Relaxed point defects in Mo2GaB2 (Cmmm)

Each is one defect in a periodic cell, named by the atoms that it adds and removes. Nearby atoms may have rearranged, and its site needn't be the most stable one. Unless it was free, the lattice is the bulk crystal's, which may come from another functional.

One Ga vacancy (B30Ga14Mo30), relaxed in r2SCAN:
74
Lattice="0 0 9.4687 -7.6841 -5.7017 0 7.6841 -5.7017 0" pbc="T T T"
B 0 -9.051 0
B -3.07 -9.012 0
B 3.07 -9.012 0
B -1.532 -8.082 0
B 1.532 -8.082 0
Ga -4.693 -5.702 0
Ga -1.545 -5.702 0
Ga 1.545 -5.702 0
Ga 4.693 -5.702 0
B -1.532 -3.321 0
B 1.532 -3.321 0
B -3.07 -2.392 0
B 0 -2.353 0
B 3.07 -2.392 0
Mo -1.532 -9.772 1.569
Mo 1.532 -9.772 1.569
Mo -3.08 -7.318 1.572
Mo 0 -7.319 1.576
Mo 3.08 -7.318 1.572
Mo -3.08 -4.085 1.572
Mo 0 -4.085 1.576
Mo 3.08 -4.085 1.572
Mo -1.532 -1.631 1.569
Mo 1.532 -1.631 1.569
B -3.068 -9.015 3.147
B 3.068 -9.015 3.147
B -3.068 -2.389 3.147
B 3.068 -2.389 3.147
Ga 0 0 3.082
B 0 -9.014 3.153
B -1.537 -8.085 3.153
B 1.537 -8.085 3.153
Ga -4.62 -5.702 3.154
Ga -1.541 -5.702 3.159
Ga 1.541 -5.702 3.159
Ga 4.62 -5.702 3.154
B -1.537 -3.318 3.153
B 1.537 -3.318 3.153
B 0 -2.389 3.153
Mo -1.531 -9.78 4.734
Mo 1.531 -9.78 4.734
Mo -3.076 -7.328 4.734
Mo 0 -7.32 4.734
Mo 3.076 -7.328 4.734
Mo -3.076 -4.076 4.734
Mo 0 -4.083 4.734
Mo 3.076 -4.076 4.734
Mo -1.531 -1.623 4.734
Mo 1.531 -1.623 4.734
B -3.068 -9.015 6.321
B 0 -9.014 6.316
B 3.068 -9.015 6.321
B -1.537 -8.085 6.316
B 1.537 -8.085 6.316
Ga -4.62 -5.702 6.315
Ga -1.541 -5.702 6.31
Ga 1.541 -5.702 6.31
Ga 4.62 -5.702 6.315
B -1.537 -3.318 6.316
B 1.537 -3.318 6.316
B -3.068 -2.389 6.321
B 0 -2.389 6.316
B 3.068 -2.389 6.321
Ga 0 0 6.387
Mo -1.532 -9.772 7.9
Mo 1.532 -9.772 7.9
Mo -3.08 -7.318 7.896
Mo 0 -7.319 7.892
Mo 3.08 -7.318 7.896
Mo -3.08 -4.085 7.896
Mo 0 -4.085 7.892
Mo 3.08 -4.085 7.896
Mo -1.532 -1.631 7.9
Mo 1.532 -1.631 7.9
